Relaxed surfaces of CsFNa2P6Mg6Th4N4 (I4/mmm)

Miller indices refer to the conventional cell with roughly a = 4.2 Å, c = 56.2 Å. A slab's termination, or an adsorbate's site, needn't be the most stable one. Unless it was free, the lattice is the bulk crystal's, which may come from another functional.

A (001) slab (1 Cs, 1 F, 6 Mg, 4 N, 2 Na, 6 P and 4 Th atoms), relaxed in r2SCAN with the first 15 atoms held:
24
Lattice="4.1619 0 0 0 4.1619 0 0 0 42.0829" pbc="T T F"
Th 2.081 2.081 14.223
N 2.081 0 15.335
N 0 2.081 15.335
Th 0 0 16.448
P 2.081 2.081 18.33
Mg 2.081 0 19.839
Mg 0 2.081 19.839
P 0 0 21.349
Th 2.081 2.081 23.231
N 2.081 0 24.343
N 0 2.081 24.343
Th 0 0 25.455
P 2.081 2.081 27.342
Mg 2.081 0 28.854
Mg 0 2.081 28.854
Na 0 0 8.329
P 2.081 2.081 9.308
Mg 2.081 0 10.831
Mg 0 2.081 10.831
P 0 0 12.339
P 0 0 30.362
Na 2.081 2.081 31.42
F 2.081 2.081 33.652
Cs 0 0 33.935

A (107) slab (6 Cs, 6 F, 36 Mg, 24 N, 12 Na, 36 P and 24 Th atoms), relaxed in r2SCAN with the first 54 atoms held:
144
Lattice="8.3237 0 0 -2.0809 31.6576 0 0 0 27.4653" pbc="T T F"
Th 2.081 20.336 11.698
Th 6.243 20.336 11.698
Cs 2.081 29.743 11.885
Cs 6.243 29.743 11.885
Th 0 7.492 12.072
Th 4.162 7.492 12.072
Mg 0 3.516 12.356
Mg 4.162 3.516 12.356
Th 0 17.404 12.522
Th 4.162 17.404 12.522
N 2.081 8.479 12.584
N 6.243 8.479 12.584
Na 0 26.65 12.626
Na 4.162 26.65 12.626
Mg 0 13.435 12.809
Mg 4.162 13.435 12.809
N 2.081 18.391 13.034
N 6.243 18.391 13.034
P 2.081 4.859 13.052
P 6.243 4.859 13.052
Mg 0 23.354 13.262
Mg 4.162 23.354 13.262
P 0 1.219 13.509
P 4.162 1.219 13.509
P 2.081 14.775 13.503
P 6.243 14.775 13.503
F 0 28.785 13.733
F 4.162 28.785 13.733
P 0 11.137 13.962
P 4.162 11.137 13.962
P 2.081 24.694 13.956
P 6.243 24.694 13.956
Mg 2.081 2.559 14.204
Mg 6.243 2.559 14.204
N 0 7.521 14.432
N 4.162 7.521 14.432
P 0 21.054 14.414
P 4.162 21.054 14.414
Mg 2.081 12.478 14.656
Mg 6.243 12.478 14.656
Na 0 30.92 14.839
Na 4.162 30.92 14.839
Th 2.081 8.509 14.944
Th 6.243 8.509 14.944
N 0 17.434 14.881
N 4.162 17.434 14.881
Mg 2.081 22.396 15.109
Mg 6.243 22.396 15.109
Th 2.081 18.421 15.393
Th 6.243 18.421 15.393
Cs 2.081 27.828 15.58
Cs 6.243 27.828 15.58
Th 0 5.577 15.768
Th 4.162 5.577 15.768
Cs 0.002 0.224 8.087
Mg 0 5.444 8.623
Mg 4.162 5.425 8.619
Th 0 9.225 8.612
Th 4.162 9.223 8.613
N 2.082 10.08 8.938
N 6.243 10.08 8.938
P 2.083 6.766 9.072
P 6.241 6.766 9.073
Mg 0 15.246 9.091
Mg 4.162 15.246 9.091
Th 0 19.075 9.056
Th 4.162 19.075 9.056
Na 0.011 28.393 9.268
Na 4.15 28.393 9.267
N 2.081 19.914 9.38
N 6.243 19.914 9.381
P 2.081 16.59 9.529
P 6.243 16.589 9.528
Mg 0.004 25.167 9.543
Mg 4.158 25.167 9.543
P 0 3.2 9.793
P 4.162 3.192 9.793
F -0.151 30.574 9.9
F 4.314 30.574 9.9
P 2.081 26.528 9.996
P 6.243 26.522 9.957
P 0 13.008 10.308
P 4.162 13.008 10.308
Mg 2.09 4.477 10.435
Mg 6.234 4.477 10.435
N 0 9.423 10.781
N 4.162 9.423 10.781
P 0 22.918 10.753
P 4.162 22.918 10.753
Na 2.196 1.197 10.938
Na 6.128 1.197 10.936
Mg 2.081 14.33 10.917
Mg 6.243 14.33 10.917
Th 2.081 10.49 11.232
Th 6.243 10.49 11.232
N 0 19.298 11.228
N 4.162 19.298 11.228
Mg 2.081 24.235 11.378
Mg 6.243 24.234 11.363
Mg 0 1.677 16.088
Mg 4.162 1.678 16.102
N 2.081 6.614 16.238
N 6.243 6.614 16.238
Th 0 15.423 16.233
Th 4.162 15.423 16.233
Mg 0 11.583 16.548
Mg 4.162 11.583 16.548
Na -0.115 24.715 16.527
Na 4.277 24.716 16.529
P 2.081 2.994 16.713
P 6.243 2.994 16.713
N 2.081 16.489 16.685
N 6.243 16.49 16.684
Mg -0.009 21.435 17.03
Mg 4.171 21.435 17.03
P 2.081 12.905 17.157
P 6.243 12.905 17.157
P 2.081 31.048 17.508
P 6.243 31.042 17.469
F 0.151 26.997 17.565
F 4.01 26.997 17.565
P 2.081 22.712 17.672
P 6.243 22.721 17.673
Mg 2.077 0.746 17.923
Mg 6.247 0.746 17.923
P 0 9.323 17.936
P 4.162 9.323 17.937
N 0 5.998 18.085
N 4.162 5.998 18.085
Na -0.011 29.177 18.198
Na 4.173 29.177 18.198
Th 2.081 6.838 18.41
Th 6.243 6.838 18.41
Mg 2.081 10.667 18.375
Mg 6.243 10.667 18.375
P -0.002 19.146 18.393
P 4.163 19.146 18.393
N -0.001 15.833 18.527
N 4.162 15.833 18.527
Mg 2.081 20.469 18.842
Mg 6.242 20.488 18.847
Th 2.08 16.687 18.853
Th 6.242 16.69 18.853
Cs 2.079 25.688 19.378

A (107) slab (3 Cs, 3 F, 18 Mg, 12 N, 6 Na, 18 P and 12 Th atoms), relaxed in r2SCAN with the first 26 atoms held:
72
Lattice="4.1619 0 0 -2.0809 31.6576 0 0 0 27.278" pbc="T T F"
Th 2.081 20.336 11.698
Cs 2.081 29.743 11.885
Th 0 7.492 12.072
Mg 0 3.516 12.356
Th 0 17.404 12.522
N 2.081 8.479 12.584
Na 0 26.65 12.626
Mg 0 13.435 12.809
N 2.081 18.391 13.034
P 2.081 4.859 13.052
Mg 0 23.354 13.262
P 0 1.219 13.509
P 2.081 14.775 13.503
F 0 28.785 13.733
P 0 11.137 13.962
P 2.081 24.694 13.956
Mg 2.081 2.559 14.204
N 0 7.521 14.432
P 0 21.054 14.414
Mg 2.081 12.478 14.656
Na 0 30.92 14.839
Th 2.081 8.509 14.944
N 0 17.434 14.881
Mg 2.081 22.396 15.109
Th 2.081 18.421 15.393
Cs 2.081 27.828 15.58
Cs 0 0.184 8.121
Mg 0 5.433 8.591
Th 0 9.257 8.615
N 2.081 10.082 8.943
P 2.081 6.737 9.038
Mg 0 15.226 9.083
Th 0 19.072 9.051
Na 0 28.259 9.186
N 2.081 19.901 9.372
P 2.081 16.558 9.515
Mg 0 25.117 9.531
F 0 30.553 9.604
P 0 3.165 9.777
P 2.081 26.522 9.928
P 0 12.974 10.31
Mg 2.081 4.501 10.432
P 0 22.901 10.728
N 0 9.415 10.78
Mg 2.081 14.32 10.917
Na 2.081 1.37 11.223
N 0 19.289 11.219
Th 2.081 10.501 11.251
Mg 2.081 24.213 11.406
Th 0 5.527 15.853
Mg 0 1.668 16.126
Th 0 15.435 16.249
N 2.081 6.598 16.268
Mg 0 11.575 16.55
P 2.081 3.012 16.689
N 2.081 16.482 16.686
Mg 0 21.446 17.028
P 2.081 12.879 17.157
Na 0 24.812 17.255
F 0 27.112 17.438
P 2.081 31.087 17.478
P 2.081 22.686 17.681
Mg 2.081 0.743 17.939
P 0 9.311 17.952
N 0 5.995 18.124
Na 0 29.126 18.268
Th 2.081 6.873 18.433
Mg 2.081 10.669 18.384
P 0 19.121 18.376
N 0 15.831 18.533
Mg 2.081 20.475 18.845
Th 2.081 16.712 18.858

A (105) slab (3 Cs, 3 F, 18 Mg, 12 N, 6 Na, 18 P and 12 Th atoms), relaxed in r2SCAN with the first 34 atoms held:
72
Lattice="4.1619 0 0 -2.0809 29.9713 0 0 0 30.161" pbc="T T F"
N 2.081 11.624 12.479
P 2.081 17.992 12.617
Na 0 24.28 12.726
Th 0 0.689 12.869
Mg 0 6.678 12.867
N 2.081 1.732 13.255
P 2.081 8.094 13.391
P 0 14.437 13.52
Mg 2.081 26.75 13.64
Cs 2.081 21.302 13.842
Mg 2.081 15.854 14.045
P 0 28.168 14.165
P 0 4.54 14.294
N 0 10.902 14.43
Mg 2.081 5.956 14.818
Th 2.081 11.945 14.816
Na 0 18.325 14.959
P 2.081 24.613 15.068
N 0 1.009 15.206
Th 2.081 2.053 15.592
Mg 0 26.028 15.592
F 0 20.58 15.794
Th 0 9.136 15.995
Mg 0 15.132 15.996
N 2.081 10.179 16.382
P 2.081 16.547 16.52
Na 0 22.835 16.629
Mg 0 5.233 16.77
Th 2.081 29.216 16.772
N 2.081 0.287 17.158
P 2.081 6.649 17.294
P 0 12.992 17.423
Mg 2.081 25.306 17.543
Cs 2.081 19.858 17.745
Mg 0 18.093 8.227
P 2.081 19.288 8.735
Cs 2.081 22.796 9.561
P 0 15.697 9.717
Mg 2.081 17.126 10.042
P 0 5.765 10.531
N 0 12.33 10.661
Mg 2.081 7.002 10.809
Th 2.081 13.379 10.924
Na 0 19.798 10.887
P 2.081 26.041 11.206
N 0 2.418 11.426
Mg 0 27.208 11.556
Th 2.081 3.442 11.731
F 0 22.107 11.733
Th 0 10.617 12.131
Mg 0 16.628 12.059
Mg 2.081 14.29 17.843
P 0 26.764 18.045
N 0 9.544 18.297
P 0 3.149 18.443
Th 2.081 10.558 18.632
Na 0 17.215 18.601
Mg 2.081 4.591 18.858
N 2.081 29.645 19.068
P 2.081 23.205 19.222
Th 2.081 0.72 19.402
F 0 19.222 19.53
Mg 0 24.69 19.626
Th 0 7.841 19.862
N 2.081 8.869 20.134
Na 0 21.414 20.209
Th 2.081 27.982 20.651
Mg 0 4.347 20.942
N 0 28.998 20.923
P 2.081 5.611 21.152
Mg 2.081 24.447 21.697
P 0 25.701 21.922

A (105) slab (6 Cs, 6 F, 36 Mg, 24 N, 12 Na, 36 P and 24 Th atoms), relaxed in r2SCAN with the first 58 atoms held:
144
Lattice="8.3237 0 0 -2.0809 29.9713 0 0 0 28.0891" pbc="T T F"
Mg 2.081 0.391 11.891
Mg 6.243 0.391 11.891
Th 2.081 6.387 11.891
Th 6.243 6.387 11.891
F 0 24.914 12.093
F 4.162 24.914 12.093
Th 0 13.471 12.295
Th 4.162 13.471 12.295
Mg 0 19.466 12.295
Mg 4.162 19.466 12.295
N 2.081 14.514 12.681
N 6.243 14.514 12.681
P 2.081 20.882 12.819
P 6.243 20.882 12.819
Na 0 27.169 12.928
Na 4.162 27.169 12.928
Th 0 3.579 13.071
Th 4.162 3.579 13.071
Mg 0 9.568 13.069
Mg 4.162 9.568 13.069
N 2.081 4.621 13.457
N 6.243 4.621 13.457
P 2.081 10.983 13.593
P 6.243 10.983 13.593
P 0 17.326 13.722
P 4.162 17.326 13.722
Mg 2.081 29.64 13.842
Mg 6.243 29.64 13.842
Cs 2.081 24.192 14.045
Cs 6.243 24.192 14.045
Mg 2.081 18.744 14.247
Mg 6.243 18.744 14.247
P 2.081 1.087 14.367
P 6.243 1.087 14.367
P 0 7.43 14.496
P 4.162 7.43 14.496
N 0 13.791 14.632
N 4.162 13.791 14.632
Mg 2.081 8.845 15.02
Mg 6.243 8.845 15.02
Th 2.081 14.834 15.018
Th 6.243 14.834 15.018
Na 0 21.215 15.161
Na 4.162 21.215 15.161
P 2.081 27.502 15.27
P 6.243 27.502 15.27
N 0 3.899 15.408
N 4.162 3.899 15.408
Th 2.081 4.942 15.794
Th 6.243 4.942 15.794
Mg 0 28.918 15.794
Mg 4.162 28.918 15.794
F 0 23.47 15.996
F 4.162 23.47 15.996
Th 0 12.026 16.198
Th 4.162 12.026 16.198
Mg 0 18.022 16.198
Mg 4.162 18.022 16.198
Mg 0 20.848 8.404
Mg 4.162 20.841 8.409
F 0.002 26.645 8.47
Th 0 14.598 8.601
Th 4.162 14.598 8.601
N 2.08 15.493 8.784
N 6.243 15.493 8.784
P 2.082 22.036 8.86
P 6.241 22.036 8.86
Mg 0 10.83 9.137
Mg 4.161 10.83 9.137
Na 0 28.501 9.331
Th 0 4.926 9.38
Th 4.162 4.926 9.38
P 2.081 12.212 9.389
P 6.242 12.212 9.388
Na 4.162 28.684 9.365
N 2.081 5.762 9.618
N 6.243 5.758 9.621
Cs 2.038 25.303 9.731
Cs 6.29 25.304 9.734
Mg 0.023 1.241 9.927
Mg 4.139 1.241 9.927
P 0 18.55 9.934
P 4.162 18.548 9.934
P 6.243 2.475 10.101
P 2.081 2.527 10.225
Mg 2.081 19.984 10.278
Mg 6.242 19.984 10.278
P 0 8.78 10.656
P 4.162 8.78 10.656
N 0 15.14 10.711
N 4.162 15.14 10.711
Th 2.08 16.312 10.95
Th 6.243 16.312 10.95
Mg 2.081 10.183 11.075
Mg 6.242 10.184 11.075
Na 0 22.545 11.188
Na 4.162 22.574 11.174
P 2.088 29.012 11.207
P 6.235 29.012 11.207
N -0.001 5.294 11.526
N 4.163 5.294 11.526
N 2.08 13.119 16.563
N 6.244 13.119 16.564
P 2.074 19.372 16.882
P 6.25 19.372 16.882
Na 0 25.81 16.915
Na 4.162 25.839 16.901
Mg 0 8.229 17.014
Mg 4.162 8.229 17.014
Th 0 2.101 17.139
Th 4.162 2.101 17.139
N 2.081 3.273 17.378
N 6.243 3.273 17.379
P 2.081 9.633 17.433
P 6.243 9.633 17.433
Mg 2.081 28.4 17.811
Mg 6.244 28.4 17.811
P 4.162 15.886 17.864
P 0 15.938 17.988
Mg 2.104 17.172 18.162
Mg 6.22 17.172 18.162
P 0 29.836 18.155
P 4.162 29.834 18.155
Cs 2.124 23.081 18.359
Cs 6.196 23.08 18.355
N 0 12.655 18.468
N 4.162 12.651 18.471
P 0 6.201 18.701
P 4.162 6.2 18.701
Th 2.081 13.487 18.709
Th 6.243 13.487 18.709
Na 0 19.7 18.724
Na 4.162 19.883 18.758
Mg 2.081 7.583 18.952
Mg 6.243 7.583 18.952
P 2.08 26.348 19.229
P 6.245 26.348 19.229
N 0 2.92 19.305
N 4.162 2.92 19.305
Th 2.081 3.815 19.488
Th 6.243 3.815 19.488
F 4.16 21.739 19.619
Mg 0 27.543 19.68
Mg 4.162 27.536 19.685

A (103) slab (3 Cs, 3 F, 18 Mg, 12 N, 6 Na, 18 P and 12 Th atoms), relaxed in r2SCAN with the first 31 atoms held:
72
Lattice="4.1619 0 0 -2.0809 28.7922 0 0 0 30.0281" pbc="T T F"
Th 2.081 16.946 12.494
Na 0 27.981 12.813
P 0 9.539 12.98
Mg 0 20.264 13.231
Mg 2.081 11.012 13.308
Mg 0 1.761 13.385
P 2.081 21.737 13.558
P 2.081 3.237 13.712
Th 0 14.323 14.043
N 2.081 15.409 14.284
Cs 2.081 25.183 14.323
N 0 6.164 14.363
Th 2.081 7.25 14.604
P 0 18.336 14.934
P 2.081 28.629 15.089
Mg 0 10.561 15.339
Mg 2.081 19.812 15.262
Mg 2.081 1.31 15.416
P 2.081 12.034 15.666
Na 0 22.384 15.834
Th 0 4.628 16.153
N 0 14.958 16.316
N 2.081 5.713 16.394
F 0 24.732 16.355
Th 2.081 16.043 16.557
Na 0 27.079 16.876
P 0 8.636 17.043
Mg 0 19.361 17.294
Mg 0 0.858 17.447
Mg 2.081 10.11 17.371
P 2.081 20.834 17.621
N 0 16.744 8.409
Th 2.081 17.682 8.731
P 0 10.006 8.974
Mg 2.081 11.271 8.99
Mg 0 21.538 9.095
P 2.081 22.726 9.459
Cs 2.081 26.284 9.849
Th 0 15.059 10.118
N 2.081 16.158 10.281
N 0 6.893 10.464
Th 2.081 7.93 10.59
P 0 19.28 10.668
P 0 0.755 11.06
Mg 0 11.313 11.111
Mg 2.081 20.823 11.11
Mg 2.081 1.959 11.261
P 2.081 12.862 11.264
Na 0 23.454 11.649
F 0 25.717 12.104
Th 0 5.426 12.213
N 0 15.86 12.23
N 2.081 6.507 12.384
P 2.081 2.376 17.724
Th 0 13.539 18.114
N 2.081 14.433 18.159
Cs 2.081 24.365 18.329
N 0 5.375 18.365
Th 2.081 6.467 18.542
P 0 17.391 18.836
Mg 2.081 18.549 19.234
P 2.081 27.823 19.395
Mg 0 10.056 19.492
Na 0 21.752 19.54
Mg 2.081 0.552 19.592
P 2.081 11.272 19.591
Th 0 3.967 20.175
F 0 23.914 20.172
N 2.081 5.004 20.29
Na 0 26.141 20.601
Mg 0 0.602 21.675
P 2.081 1.875 21.721
